Relaxed structures: amorphous SiO2/HfO2 with an oxide layer of 75% Y and 25% Sn

Each slab has the added oxide between SiO2 below and HfO2 above. Learned potentials melted, quenched and relaxed it. DFT then relaxed only its middle, for up to 12 steps.

A slab (Hf24O109Si24Sn2Y6), relaxed in r2SCAN:
165
Lattice="10.5 0 0 0 10.5 0 0 0 29" pbc="T T F"
O 2.688 8.373 5.105
O 5.634 8.903 5.144
O 8.114 7.74 5.202
O 8.917 5.226 5.437
O 0.233 7.231 5.426
O 9.83 2.774 5.649
O 2.514 5.866 5.774
Si 4.132 8.754 5.806
O 1.936 1.716 5.925
O 7.098 3.295 5.853
Si 9.237 6.753 5.865
Si 7.04 8.724 5.949
Si 1.753 7.309 5.952
O 4.581 2.198 6.114
O 4.945 4.82 6.095
Si 8.638 3.799 6.15
O 7.721 10.191 6.168
O 3.812 10.216 6.414
O 10.269 0.332 6.521
Si 0.407 1.832 6.476
Si 5.612 3.394 6.518
Si 3.354 1.25 6.626
Si 3.883 5.871 6.67
O 4.424 7.41 6.694
Si 8.854 0.055 7.28
O 9.16 6.843 7.487
O 6.888 8.104 7.47
O 1.863 7.658 7.571
O 8.757 3.938 7.777
O 0.353 2.418 8.015
O 8.46 1.379 8.13
O 5.71 3.415 8.123
O 3.043 1.366 8.194
O 3.432 5.638 8.225
Si 8.254 7.881 8.342
O 9.001 9.326 8.325
Si 9.342 2.672 8.608
Si 2.546 6.866 8.85
Si 5.974 4.229 9.527
O 5.681 5.856 9.571
O 1.252 6.252 9.598
Si 2.876 1.197 9.795
O 7.851 7.409 9.809
O 3.42 7.672 9.904
O 7.54 4.317 10.014
O 9.554 2.709 10.209
O 4.422 0.93 10.294
O 2.033 10.354 10.3
O 2.28 2.542 10.39
Si 6.505 6.905 10.512
O 5.034 3.52 10.672
O 9.631 5.916 11.06
Si 0.656 6.561 11.085
O 5.639 8.132 11.063
Si 8.322 5.01 11.281
O 0.717 8.208 11.317
Si 5.077 1.933 11.375
Si 4.093 7.686 11.377
Si 1.79 9.422 11.614
Y 2.875 4.073 11.728
O 6.577 1.637 11.796
Si 9.615 2.669 11.839
O 7.105 6.038 11.854
O 1.601 5.824 12.101
O 4.34 6.252 12.131
O 3.232 8.782 12.172
O 8.557 3.841 12.337
O 0.567 3.235 12.401
O 9.295 1.312 12.598
O 4.077 2.056 12.667
O 1.393 10.315 12.906
Sn 5.818 5.966 13.634
O 2.406 3.96 13.923
Y 6.67 1.453 13.953
Si 0.842 3.48 14.026
O 8.066 9.936 13.99
Y 10.13 0.241 14.147
O 5.43 4.126 14.17
O 6.586 7.734 14.168
Y 3.169 0.878 14.254
O 5.139 0.033 14.553
O 10.323 4.579 14.583
O 0.837 2.017 14.746
Si 7.837 8.58 14.833
O 4.359 6.453 14.953
O 9.267 7.803 14.996
Hf 3.642 4.537 15.427
Y 4.779 8.556 15.637
O 7.796 2.154 15.692
O 2.786 9.658 15.651
O 3.373 2.51 15.903
Hf 9.883 6.008 15.855
O 1.967 5.338 16.147
O 7.969 5.722 16.095
O 7.074 9.158 16.201
O 0.411 6.911 17.428
Hf 8.075 2.508 17.508
O 9.4 4.169 17.549
O 5.824 7.116 17.469
O 9.204 0.52 17.589
O 3.966 4.411 17.588
O 3.987 0.634 17.746
Hf 2.898 2.43 17.82
O 3.321 7.607 17.792
Y 2.374 9.602 17.759
Hf 7.413 5.993 17.981
O 8.503 7.76 18.018
Sn 7.722 9.656 18.021
Hf 2.21 5.872 18.052
O 6.712 3.91 18.23
O 1.398 1.156 18.271
O 6.802 1.069 18.438
O 1.581 3.841 18.554
O 6.12 9.212 19.127
Hf 4.85 7.583 19.207
O 0.765 9.234 19.173
Hf 5.08 0.486 19.346
Hf 10.29 0.548 19.301
Hf 10.282 4.287 19.334
Hf 5.07 4.359 19.33
Hf 10.117 7.591 19.259
O 4.075 2.456 19.632
O 9.298 2.417 19.656
O 8.857 5.829 19.713
O 0.91 6.033 19.663
O 6.152 6.011 19.691
O 3.622 5.853 19.75
O 3.713 9.421 19.788
O 8.853 9.533 19.808
O 4.858 0.66 21.43
O 10.107 0.662 21.429
O 4.853 4.17 21.428
O 10.104 4.162 21.43
O 4.859 7.662 21.428
O 10.108 7.665 21.427
O 2.331 0.664 21.625
O 7.582 0.663 21.621
O 2.328 4.163 21.625
O 7.578 4.164 21.624
O 2.334 7.665 21.619
O 7.583 7.665 21.627
Hf 3.444 2.414 21.914
Hf 8.695 2.414 21.914
Hf 3.447 5.915 21.912
Hf 8.695 5.914 21.913
Hf 3.45 9.415 21.913
Hf 8.7 9.414 21.915
Hf 0.862 0.661 23.013
Hf 6.115 0.662 23.012
Hf 0.858 4.162 23.014
Hf 6.108 4.164 23.011
Hf 0.865 7.664 23.009
Hf 6.112 7.663 23.013
O 2.008 2.413 23.441
O 4.818 2.419 23.382
O 7.258 2.412 23.437
O 10.067 2.414 23.386
O 2.009 5.914 23.435
O 4.815 5.917 23.388
O 7.257 5.912 23.438
O 10.068 5.917 23.384
O 2.015 9.412 23.436
O 4.823 9.413 23.387
O 7.264 9.415 23.439
O 10.074 9.415 23.387

A slab (Hf24O109Si24Sn2Y6), relaxed in r2SCAN:
165
Lattice="10.5 0 0 0 10.5 0 0 0 29" pbc="T T F"
O 8.064 9.692 5.036
O 6.904 7.275 5.278
O 8.141 2.042 5.478
O 1.685 6.778 5.547
O 1.143 9.414 5.541
O 9.667 7.594 5.552
O 4.306 6.373 5.674
Si 8.178 8.204 5.742
O 1.596 1.596 5.855
O 2.412 4.269 5.915
Si 8.206 0.493 6.031
Si 0.683 7.931 6.075
O 10.346 3.455 6.23
Si 2.838 5.842 6.201
Si 5.647 7.048 6.33
Si 0.858 0.258 6.423
O 9.749 0.4 6.545
Si 1.409 3.101 6.488
Si 8.802 3.103 6.554
O 8.108 4.556 6.729
O 6.993 0.261 7.126
O 5.395 8.51 7.059
O 7.948 8.412 7.362
O 6.148 6.028 7.478
O 0.767 7.976 7.705
O 2.857 6.079 7.795
Si 6.639 9.309 7.795
O 1.36 10.481 7.946
O 8.52 2.298 7.951
Si 7.375 5.182 8.046
O 1.627 2.932 8.075
O 3.735 1.074 8.705
Si 0.899 9.18 8.796
Si 2.258 1.692 8.98
O 6.852 3.969 8.98
O 8.279 6.111 8.999
Si 7.567 2.565 9.221
O 5.83 9.7 9.174
O 6.274 1.65 9.259
Si 2.874 6.78 9.265
O 2.162 8.26 9.519
Si 5.117 0.617 9.559
O 4.433 6.978 9.65
O 10.399 9.682 9.892
O 2.381 5.51 10.199
O 1.719 1.683 10.427
O 8.489 2.446 10.521
Si 8.094 6.683 10.527
O 8.265 8.277 10.503
O 4.183 3.434 10.941
O 4.733 0.854 11.116
O 6.559 6.462 11.079
Si 5.047 6.987 11.148
Si 3.185 4.686 11.359
O 9.157 5.889 11.445
O 4.742 8.464 11.738
Sn 9.295 9.491 11.665
Si 4.922 2.297 11.878
O 7.87 0.338 11.956
Si 7.975 1.947 11.993
O 4.181 5.856 12.011
O 6.469 2.586 12.164
O 2.255 4.165 12.541
Y 1.598 1.641 12.627
O 0.158 0.013 12.719
O 2.794 10.298 12.809
Si 3.918 9.169 12.96
O 8.906 2.581 13.118
O 9.399 8.135 13.219
O 4.173 2.173 13.306
Hf 9.635 6.093 13.337
O 0.981 6.672 13.71
O 3.102 8.001 13.732
Y 1.042 8.825 14.018
O 5.087 9.484 14.086
O 7.98 5.338 14.247
Y 2.945 5.78 14.157
O 10.396 4.466 14.663
O 2.148 2.414 14.771
O 4.935 6.645 14.813
Si 3.793 2.528 14.888
Hf 8.618 3.432 14.958
Si 4.953 8.2 15.194
O 4.248 4.007 15.325
O 7.539 1.889 15.835
O 6.434 8.385 15.84
Y 6.276 0.128 15.905
O 4.336 1.395 15.901
O 10.049 2.217 15.924
Y 6.866 6.198 16.013
Hf 1.054 3.584 16.11
O 2.206 5.308 16.218
O 1.265 8.903 16.165
O 3.913 8.784 16.286
O 8.249 4.466 16.746
Si 2.546 8.933 17.14
O 8.149 10.063 17.082
Hf 8.902 1.386 17.405
O 2.501 2.98 17.525
Hf 3.789 4.828 17.471
O 5.316 6.057 17.56
O 8.042 7.033 17.768
O 5.465 0.231 17.931
O 0.089 3.746 17.961
O 2.593 10.379 17.966
O 10.326 0.081 18.149
Sn 3.931 1.524 18.054
O 5.025 3.265 18.07
O 10.484 6.946 18.142
Hf 9.306 8.725 18.249
Hf 9.225 5.303 18.306
O 2.586 7.844 18.338
O 7.732 1.869 18.944
O 2.564 5.151 19.127
Y 6.364 6.92 19.423
Hf 1.412 3.441 19.532
O 7.794 4.94 19.549
Hf 1.227 0.2 19.595
Hf 6.387 3.456 19.623
Hf 1.39 6.848 19.557
O 8.009 9.011 19.638
Hf 6.513 10.42 19.634
O 2.66 1.737 19.68
O 0.352 8.756 19.958
O 5.399 1.665 20.137
O 0.145 1.822 20.066
O 5.273 5.106 20.124
O 0.123 5.189 20.064
O 5.358 8.838 20.06
O 1.291 3.482 21.711
O 6.546 3.479 21.719
O 1.295 6.978 21.711
O 6.546 6.972 21.716
O 1.291 10.475 21.71
O 6.54 10.482 21.718
O 4.016 3.478 21.904
O 9.267 3.482 21.915
O 4.019 6.978 21.913
O 9.267 6.982 21.908
O 4.015 10.481 21.913
O 9.261 10.478 21.902
Hf 5.131 1.73 22.202
Hf 10.376 1.728 22.191
Hf 5.133 5.227 22.199
Hf 10.382 5.232 22.196
Hf 5.129 8.729 22.199
Hf 10.38 8.732 22.193
Hf 2.543 3.478 23.295
Hf 7.794 3.479 23.306
Hf 2.543 6.977 23.299
Hf 7.796 6.979 23.301
Hf 2.54 10.478 23.297
Hf 7.794 10.478 23.299
O 1.244 1.728 23.663
O 3.685 1.733 23.723
O 6.497 1.732 23.678
O 8.939 1.724 23.719
O 1.245 5.234 23.674
O 3.687 5.224 23.718
O 6.497 5.228 23.677
O 8.941 5.234 23.724
O 1.248 8.73 23.668
O 3.689 8.728 23.723
O 6.5 8.728 23.669
O 8.942 8.731 23.721

A slab (Hf24O109Si24Sn2Y6), relaxed in r2SCAN:
165
Lattice="10.5 0 0 0 10.5 0 0 0 29" pbc="T T F"
O 3.106 8.949 5.211
O 0.48 10.253 5.24
O 5.95 8.423 5.362
O 4.925 0.256 5.692
O 8.492 9.428 5.799
O 8.967 1.576 5.94
Si 4.584 9.181 5.889
Si 1.683 9.349 5.934
O 7.892 6.78 6.037
Si 9.61 0.079 6.119
Si 7.364 8.308 6.206
O 0.907 7.991 6.327
O 6.48 2.259 6.455
O 8.209 4.13 6.631
O 10.202 5.732 6.75
Si 5.309 1.259 6.896
Si 8.014 2.541 6.862
Si 8.597 5.654 6.981
O 2.145 10.183 7.246
O 3.987 2.076 7.264
Si 0.682 6.831 7.406
O 4.511 8.769 7.483
O 10.131 0.107 7.676
O 2.105 6.207 7.777
O 7.072 8.589 7.79
Si 1.116 0.447 8.239
O 5.833 0.377 8.159
O 1.533 2.036 8.224
O 8.243 2.182 8.434
Si 5.747 9.278 8.428
Si 3.064 2.583 8.462
O 3.358 4.165 8.53
O 8.265 6.064 8.531
O 0.012 7.313 8.81
Si 2.675 5.5 9.097
Si 9.173 6.883 9.609
O 1.074 10.347 9.72
Si 7.518 1.849 9.829
O 6.058 2.526 9.846
O 3.531 2.002 9.897
O 1.417 5.177 10.045
O 3.889 6.16 9.98
O 5.813 8.957 9.995
O 7.66 0.262 10.187
O 8.36 8.113 10.286
Si 7.273 9.266 10.671
Si 4.763 2.452 10.84
O 9.613 6.037 10.958
O 8.181 2.495 11.171
Si 4.845 5.641 11.233
O 6.376 6.043 11.231
Si 0.915 10.412 11.341
O 4.464 3.977 11.44
Si 0.47 5.15 11.351
O 0.033 3.597 11.477
O 10.221 0.999 11.728
O 2.31 0.512 11.841
O 5.048 1.347 11.982
Si 9.593 2.431 11.992
O 0.457 9.067 12.054
O 7.199 9.227 12.268
O 4.178 6.142 12.64
O 1.226 5.515 12.695
Y 7.817 6.967 12.687
Y 6.956 0.804 13.131
Sn 3.468 0.418 13.386
O 3.302 8.816 13.424
O 9.073 2.542 13.537
Y 2.941 4.497 13.509
O 8.37 5.033 13.757
O 2.972 2.373 13.962
O 6.564 2.879 14.033
Sn 4.547 7.54 14.178
Y 0.794 8.754 14.166
Si 7.99 3.554 14.316
O 6.408 7.173 14.304
O 9.431 7.397 14.278
O 5.218 0.281 14.366
O 2.101 0.126 14.92
O 3.215 6.147 14.998
O 7.857 0.865 15.29
Hf 9.136 5.936 15.534
O 10.066 9.839 15.637
Y 5.851 1.696 15.914
O 8.119 3.907 15.924
Hf 2.416 1.841 15.953
O 0.38 5.341 16.008
O 0.783 2.792 16.098
O 1.401 7.816 16.126
O 4.109 3.066 16.173
Si 8.809 0.066 16.317
Si 2.74 6.966 16.346
O 4.016 8.014 16.439
O 7.852 9.531 17.098
O 2.755 5.777 17.527
O 8.636 6.015 17.54
O 5.406 0.361 17.644
O 2.564 0.473 17.639
O 9.562 0.842 17.585
Hf 0.788 4.16 17.558
Y 0.728 9.55 17.62
O 6.108 2.829 17.787
O 5.902 5.352 17.872
O 2.453 3.131 18.021
Hf 4.354 3.946 18.039
Hf 7.67 4.09 18.086
O 9.572 3.513 18.249
Hf 4.247 9.248 18.198
O 6.158 8.396 18.287
O 2.27 8.346 18.552
O 9.494 8.469 18.616
Si 7.756 8.986 18.66
Hf 5.968 1.333 19.342
Hf 2.423 1.523 19.439
Hf 9.631 1.688 19.43
O 0.692 5.72 19.442
Hf 9.308 6.617 19.36
Hf 5.965 6.671 19.412
O 4.313 2.529 19.54
Hf 2.612 6.635 19.454
O 7.713 2.468 19.558
O 0.717 0.124 19.742
O 4.298 7.748 19.693
O 7.608 10.322 19.677
O 0.806 2.682 19.807
O 4.131 5.215 19.802
O 7.729 5.223 19.836
O 7.678 7.747 19.887
O 4.181 10.474 19.872
O 2.449 1.098 21.486
O 5.95 1.098 21.489
O 9.45 1.099 21.489
O 5.95 6.346 21.492
O 2.451 6.35 21.495
O 9.454 6.35 21.492
O 2.454 3.823 21.684
O 5.953 3.819 21.686
O 9.454 3.823 21.689
O 2.454 9.071 21.687
O 5.954 9.069 21.684
O 9.452 9.071 21.686
Hf 0.703 4.938 21.977
Hf 4.204 4.936 21.975
Hf 7.703 4.935 21.974
Hf 0.702 10.186 21.97
Hf 4.204 10.184 21.969
Hf 7.704 10.186 21.973
Hf 2.453 2.348 23.072
Hf 5.952 2.347 23.075
Hf 9.453 2.347 23.075
Hf 2.452 7.6 23.08
Hf 5.952 7.598 23.076
Hf 9.452 7.599 23.077
O 0.702 1.053 23.442
O 4.202 1.052 23.44
O 7.703 1.052 23.447
O 4.204 6.303 23.448
O 7.703 6.303 23.445
O 0.705 3.493 23.499
O 4.202 3.494 23.5
O 7.701 3.493 23.501
O 0.702 6.304 23.451
O 0.702 8.746 23.499
O 4.204 8.745 23.5
O 7.701 8.744 23.5

A slab (Hf24O109Si24Sn2Y6), relaxed in r2SCAN:
165
Lattice="10.5 0 0 0 10.5 0 0 0 29" pbc="T T F"
O 5.563 3.87 5.078
O 8.309 4.967 5.092
O 2.836 3.386 5.312
O 0.028 6.51 5.351
O 0.514 9.245 5.467
O 0.252 3.848 5.575
O 1.137 1.319 5.77
Si 7.028 4.199 5.78
Si 9.777 5.136 5.814
O 6.629 0.207 5.972
O 9.182 0.542 5.991
O 7.637 2.713 5.988
Si 1.472 2.885 6.048
Si 4.324 3.213 5.954
O 4.456 1.588 6.083
O 4.326 9.26 6.131
Si 0.607 7.782 6.182
Si 0.201 0.11 6.303
Si 5.103 0.162 6.524
Si 7.81 1.194 6.488
O 2.194 7.564 6.5
O 6.644 5.121 7.075
Si 3.623 8.075 7.071
O 4.559 6.758 7.284
O 4.365 4.037 7.377
O 9.522 5.233 7.401
O 10.154 7.907 7.505
O 1.792 2.909 7.64
Si 5.218 5.362 7.843
O 0.399 10.289 7.924
O 5.194 0.178 8.132
O 7.838 1.337 8.09
O 3.38 8.829 8.496
Si 10.381 8.952 8.737
Si 8.777 5.488 8.819
O 7.826 6.817 8.779
O 1.714 5.4 8.907
Si 6.369 1.094 9.004
Si 1.742 3.736 9.018
O 5.559 5.654 9.375
O 9.042 9.337 9.51
O 3.116 3.231 9.609
O 8.082 4.282 9.592
O 5.611 2.419 9.687
O 0.905 8.023 9.707
O 5.818 8.262 9.659
Si 6.621 6.85 9.87
Si 4.238 8.571 9.895
O 0.567 3.339 10.042
O 9.903 5.919 10.019
Si 0.94 6.393 9.976
O 9.32 1.433 10.179
O 6.948 0.286 10.312
Si 8.574 0.058 10.507
Si 4.335 3.018 10.585
O 3.795 7.228 10.747
O 4.079 9.93 10.739
Si 10.456 2.191 11.053
O 4.348 4.52 11.324
O 1.741 5.982 11.402
O 7.162 6.618 11.371
O 0.999 1.054 11.455
Si 3.495 5.892 11.613
O 3.933 1.922 11.684
Y 8.365 4.649 11.659
O 8.871 10.048 12.012
Si 3.969 0.345 12.081
O 9.731 2.976 12.284
O 5.283 0.177 13.023
Y 7.039 9.537 13.037
Y 0.66 10.086 13.005
O 9.952 5.39 13.149
O 2.851 10.201 13.059
O 3.382 6.088 13.186
O 10.454 7.854 13.274
Hf 1.331 6.271 13.574
O 7.439 5.077 13.949
Sn 8.979 6.874 14.181
O 0.189 1.163 14.344
O 5.688 8.297 14.384
Y 10.082 3.474 14.471
O 7.744 0.168 14.675
O 1.588 4.671 14.724
O 1.46 9.461 15.058
Y 3.973 9.914 15.059
O 2.329 7.131 15.152
O 4.465 3.828 15.275
O 3.02 1.316 15.647
O 7.733 2.706 15.589
Sn 6.33 4.41 15.6
O 10.153 6.48 15.623
Si 7.127 1.126 15.761
O 5.507 1.152 15.786
Hf 3.175 5.396 15.835
O 7.764 7.421 15.81
Si 6.104 7.711 15.839
Hf 1.133 0.74 16.005
O 5.284 6.241 16.077
O 0.437 2.662 16.284
Hf 1.332 8.196 16.769
O 5.641 8.852 16.872
Hf 4.144 2.315 16.982
O 7.562 4.965 17.036
O 10.488 9.99 17.163
O 7.59 0.939 17.342
O 2.778 9.505 17.267
O 5.939 3.386 17.541
O 2.871 4.075 17.455
Hf 9.03 6.408 17.506
O 2.675 6.651 17.575
O 9.784 4.478 17.657
Hf 8.064 2.977 17.802
O 2.005 1.547 18.138
O 0.037 7.486 18.146
Hf 0.666 3.098 18.189
O 4.616 1.044 18.449
O 7.405 6.869 18.686
Y 6.246 9.939 18.685
O 9.654 1.898 18.753
Hf 9.877 10.388 19.046
Hf 6.452 5.23 19.057
Hf 2.807 5.42 19.125
Hf 2.994 10.434 19.066
O 7.841 3.949 19.566
O 1.254 4.358 19.64
O 4.567 4.711 19.564
O 8.222 9.526 19.55
O 1.145 9.64 19.635
O 4.476 9.199 19.66
O 2.854 0.244 21.255
O 6.359 0.242 21.254
O 9.858 0.246 21.255
O 2.863 5.495 21.268
O 6.362 5.494 21.268
O 9.865 5.499 21.274
O 2.858 2.968 21.459
O 6.361 2.967 21.456
O 9.861 2.971 21.463
O 2.863 8.215 21.452
O 6.361 8.213 21.452
O 9.862 8.217 21.46
Hf 4.611 4.083 21.748
Hf 1.113 9.333 21.736
Hf 4.612 9.331 21.734
Hf 8.11 9.331 21.738
Hf 1.111 4.086 21.756
Hf 8.111 4.085 21.753
Hf 2.858 1.493 22.843
Hf 6.359 1.493 22.841
Hf 9.858 1.493 22.844
Hf 2.864 6.748 22.85
Hf 6.362 6.747 22.851
Hf 9.864 6.75 22.856
O 1.106 0.198 23.211
O 4.609 0.2 23.206
O 8.108 0.198 23.211
O 1.119 5.452 23.231
O 4.614 5.451 23.223
O 8.112 5.452 23.228
O 1.109 2.639 23.277
O 4.609 2.641 23.272
O 8.108 2.64 23.276
O 1.116 7.896 23.27
O 4.612 7.896 23.271
O 8.11 7.895 23.272

A slab (Hf24O109Si24Sn2Y6), relaxed in r2SCAN:
165
Lattice="10.5 0 0 0 10.5 0 0 0 29" pbc="T T F"
O 8.124 0.929 5.08
O 7.974 6.078 5.224
O 9.106 3.44 5.28
O 7.489 8.835 5.297
O 5.513 0.102 5.393
O 0.269 1.223 5.352
Si 9.298 1.867 5.718
Si 7.098 10.354 5.742
O 2.879 0.58 5.892
O 4.642 2.486 5.985
Si 8.251 4.642 6.002
O 5.643 7.14 6.017
Si 7.268 7.373 5.977
O 6.774 4.021 6.202
O 4.247 4.987 6.239
O 1.047 9.253 6.157
Si 1.318 0.357 6.272
Si 4.408 0.924 6.276
O 2.831 7.26 6.336
Si 5.257 3.793 6.671
Si 4.265 6.544 6.659
Si 1.547 7.996 7.063
O 9.171 1.807 7.338
O 0.276 7.023 7.345
O 7.22 0.104 7.354
O 9.016 5.047 7.392
O 8.074 7.434 7.411
O 1.049 0.831 7.809
O 4.71 0.629 7.866
Si 9.333 6.546 7.965
O 5.75 8.758 8.17
O 5.366 3.629 8.284
O 4.401 6.579 8.281
Si 6.03 10.327 8.407
Si 10.263 1.562 8.491
O 2.059 8.61 8.47
O 2.837 3.448 8.844
Si 4.897 7.851 9.277
O 0.477 2.698 9.369
O 9.749 0.413 9.536
Si 4.354 3.571 9.476
O 2.663 0.79 9.553
O 9.227 6.47 9.55
Si 2.03 2.298 9.702
Si 2.465 9.654 9.661
O 6.273 0.291 9.933
O 3.881 8.943 9.984
O 4.884 2.364 10.392
O 4.348 4.792 10.515
O 5.704 7.441 10.633
O 1.319 9.591 10.785
O 9.474 8.648 10.88
Si 10.254 10.064 10.854
Si 9.189 7.079 11.047
Si 5.622 1.133 11.168
O 2.197 2.548 11.308
O 10.195 6.146 11.889
O 7.811 6.992 11.887
Si 6.502 7.955 11.993
O 4.267 0.681 12.051
Si 4.647 4.617 12.082
O 6.829 9.513 12.105
O 9.959 0.388 12.175
O 6.659 1.726 12.279
Si 3.175 1.861 12.401
O 6.171 4.456 12.526
O 3.903 5.873 12.674
O 4.047 3.206 12.895
Y 8.182 0.235 13.317
Hf 10.464 5.008 13.439
O 5.854 7.666 13.527
O 2.286 1.187 13.563
O 2.867 8.044 13.624
Sn 6.113 3.037 13.932
O 10.094 3.094 13.884
Si 3.126 6.509 13.908
O 1.696 5.663 13.992
O 7.04 1.491 14.826
Sn 0.778 1.756 14.829
O 7.796 9.022 14.822
Si 6.314 8.386 14.916
Y 3.116 9.681 14.894
O 9.865 0.394 15.12
O 9.798 5.72 15.089
O 6.926 4.428 15.152
O 3.706 6.035 15.358
O 5.27 9.543 15.572
O 4.818 2.735 15.662
O 1.476 3.32 15.964
O 2.145 0.804 16.084
O 6.259 7.35 16.2
Y 1.286 6.03 16.277
O 2.335 8.227 16.29
Y 8.732 4.323 16.372
Y 5.346 5.213 16.481
Y 9.229 9.341 16.538
Hf 6.149 1.338 16.609
Hf 2.896 2.416 17.114
O 0.01 7.709 17.099
O 7.402 2.675 17.338
O 7.14 10.236 17.514
O 4.435 1.168 17.722
O 10.489 4.82 17.693
O 3.727 4.215 17.817
Hf 5.52 8.444 17.83
O 0.263 10.188 17.939
O 7.425 5.14 18.049
Hf 1.619 8.591 18.065
O 3.682 9.251 18.218
O 4.857 6.663 18.392
O 1.972 6.653 18.782
O 2.11 1.668 18.914
O 7.166 8.114 18.93
Hf 7.394 3.203 19.289
O 8.914 1.698 19.383
Hf 3.752 0.319 19.478
Hf 3.784 5.318 19.461
Hf 0.348 5.494 19.486
Hf 7.41 0.004 19.565
Hf 0.214 0.718 19.587
O 6.208 1.661 19.567
Hf 7.702 6.35 19.645
O 9.501 6.939 19.698
O 5.671 4.455 20.029
O 5.503 9.69 19.981
O 1.976 9.777 20.007
O 2.054 4.425 20.1
O 8.965 4.393 20.082
O 9.215 9.77 20.099
O 0.349 0.399 21.683
O 3.849 0.406 21.679
O 7.349 0.406 21.681
O 0.353 5.649 21.686
O 3.849 5.657 21.684
O 7.348 5.659 21.686
O 0.351 3.123 21.877
O 3.85 3.131 21.88
O 7.353 3.132 21.874
O 0.349 8.373 21.867
O 3.85 8.38 21.881
O 7.349 8.38 21.88
Hf 2.1 4.244 22.169
Hf 5.601 4.249 22.165
Hf 9.103 4.247 22.168
Hf 2.098 9.493 22.161
Hf 5.599 9.497 22.166
Hf 9.1 9.495 22.162
Hf 0.349 1.655 23.267
Hf 3.849 1.658 23.265
Hf 7.35 1.662 23.264
Hf 0.35 6.91 23.266
Hf 3.849 6.908 23.27
Hf 7.349 6.912 23.271
O 2.098 0.363 23.633
O 5.597 0.368 23.636
O 9.098 0.365 23.634
O 2.102 5.616 23.64
O 5.598 5.618 23.639
O 9.1 5.618 23.639
O 2.097 2.805 23.697
O 5.602 2.809 23.689
O 9.1 2.808 23.694
O 2.094 8.058 23.692
O 5.6 8.06 23.698
O 9.103 8.06 23.69

A slab (Hf24O109Si24Sn2Y6), relaxed in r2SCAN:
165
Lattice="10.5 0 0 0 10.5 0 0 0 29" pbc="T T F"
O 4.651 5.591 5.124
O 7.371 4.934 5.152
O 6.246 7.569 5.338
O 1.428 1.684 5.399
O 9.384 2.866 5.393
O 2.756 3.813 5.36
Si 6.162 5.963 5.641
O 9.777 0.232 5.663
O 4.251 1.66 5.825
Si 3.29 5.213 5.942
Si 10.389 1.69 5.967
Si 2.782 2.344 6.048
O 6.855 2.518 6.003
Si 8.045 3.649 5.98
O 2.093 6.323 5.955
O 6.211 10.37 5.964
O 8.3 8.687 6.112
O 0.492 8.458 6.302
Si 6.706 8.83 6.284
Si 5.757 1.38 6.439
Si 9.676 9.382 6.547
Si 1.117 7.121 6.993
O 6.214 5.723 7.246
O 8.59 4.231 7.42
O 3.717 4.89 7.472
O 10.267 6.33 7.479
O 10.495 1.789 7.599
O 2.528 2.356 7.666
O 6.161 8.542 7.781
O 5.701 1.542 8.051
O 9.468 9.701 8.118
Si 9.78 4.975 8.245
O 0.676 4.146 8.284
Si 5.046 5.304 8.278
O 2.06 7.514 8.264
Si 1.121 2.605 8.44
O 5.777 4.073 9.004
Si 6.079 2.529 9.25
O 4.576 6.309 9.397
Si 6.611 8.806 9.392
O 7.652 2.228 9.539
Si 9.45 9.179 9.621
O 9.251 5.272 9.73
O 8.119 8.17 9.742
O 6.756 10.345 9.848
Si 1.746 7.725 9.86
O 1.277 2.184 9.981
O 0.255 8.376 10.028
O 9.241 0.04 10.476
Si 7.864 0.914 10.492
O 5.096 2.211 10.49
O 1.538 6.273 10.615
O 5.658 8.171 10.585
O 2.918 8.501 10.586
Si 5.036 6.687 10.872
Si 1.629 2.458 11.533
O 6.297 5.861 11.553
Y 8.594 6.014 11.561
O 2.085 4.007 11.74
O 7.625 1.486 11.943
O 3.007 1.639 11.941
Si 2.285 5.614 11.872
O 3.859 6.142 11.876
Si 4.644 1.952 11.992
O 0.425 1.825 12.402
Y 3.292 9.708 12.358
O 5.14 0.536 12.544
O 1.231 9.833 12.642
O 9.047 7.637 12.829
O 5.012 3.18 13.002
Si 0.31 0.434 13.282
Sn 5.963 4.853 13.333
O 1.723 6.085 13.312
O 9.273 10.259 13.444
O 7.907 4.779 13.461
Y 7.028 0.634 13.732
Si 8.816 8.73 13.949
O 0.282 4.001 14.132
O 7.26 9.022 14.383
O 3.657 9.497 14.421
O 5.205 6.189 14.471
Si 1.208 5.204 14.609
O 0.668 0.789 14.826
O 8.422 1.827 15.342
O 5.567 1.023 15.417
Y 9.011 4.194 15.383
O 9.45 8.451 15.433
O 2.582 4.798 15.466
O 0.175 6.053 15.562
Sn 4.016 6.489 16.007
Hf 4.228 10.07 16.125
O 6.826 3.693 16.187
O 2.411 7.595 16.202
Hf 9.973 0.956 16.381
O 5.044 8.22 16.541
Hf 0.529 7.846 16.573
O 0.257 2.869 16.664
Y 7.229 8.442 16.693
Hf 6.881 1.689 16.804
Y 2.537 2.964 16.888
O 2.755 0.555 17.118
O 8.144 10.464 17.087
O 4.615 5.233 17.389
O 7.392 6.436 17.406
O 0.304 9.83 17.407
O 5.577 0.219 17.764
O 8.833 4.556 17.836
Hf 6.449 4.688 17.951
O 0.068 6.884 18.203
O 9.188 1.715 18.35
O 1.661 4.352 18.418
O 6.469 2.66 18.56
Hf 10.227 3.425 18.571
O 3.936 2.698 18.755
O 8.352 8.386 18.816
Hf 1.822 10.24 18.891
O 1.312 1.983 18.974
O 2.191 8.259 18.983
Hf 8.685 6.415 19.144
Hf 8.774 10.312 19.17
Hf 5.296 1.197 19.448
Hf 1.714 6.388 19.478
O 7.131 5.345 19.84
O 7.027 0.23 20.014
O 3.503 0.293 19.964
Hf 2.536 3.171 19.969
O 10.428 5.24 20.018
O 0.097 10.31 20.006
O 3.241 5.187 20.059
O 1.778 1.494 21.634
O 5.272 1.492 21.628
O 8.781 1.495 21.626
O 1.778 6.742 21.631
O 5.275 6.743 21.631
O 8.779 6.746 21.628
O 1.776 4.22 21.824
O 5.273 4.221 21.82
O 8.775 4.223 21.821
O 1.778 9.469 21.822
O 5.274 9.471 21.826
O 8.778 9.475 21.822
Hf 0.029 0.091 22.115
Hf 3.525 0.09 22.12
Hf 7.026 0.089 22.113
Hf 0.025 5.34 22.114
Hf 3.524 5.341 22.116
Hf 7.024 5.34 22.114
Hf 1.775 2.756 23.216
Hf 5.274 2.755 23.209
Hf 8.775 2.754 23.209
Hf 1.776 8.005 23.214
Hf 5.275 8.004 23.215
Hf 8.777 8.007 23.21
O 0.026 1.466 23.586
O 3.527 1.466 23.588
O 7.027 1.465 23.579
O 0.023 3.906 23.64
O 3.525 3.908 23.642
O 7.022 3.905 23.635
O 0.026 6.717 23.582
O 3.525 6.715 23.586
O 7.027 6.716 23.582
O 0.026 9.158 23.64
O 3.524 9.157 23.646
O 7.026 9.156 23.639
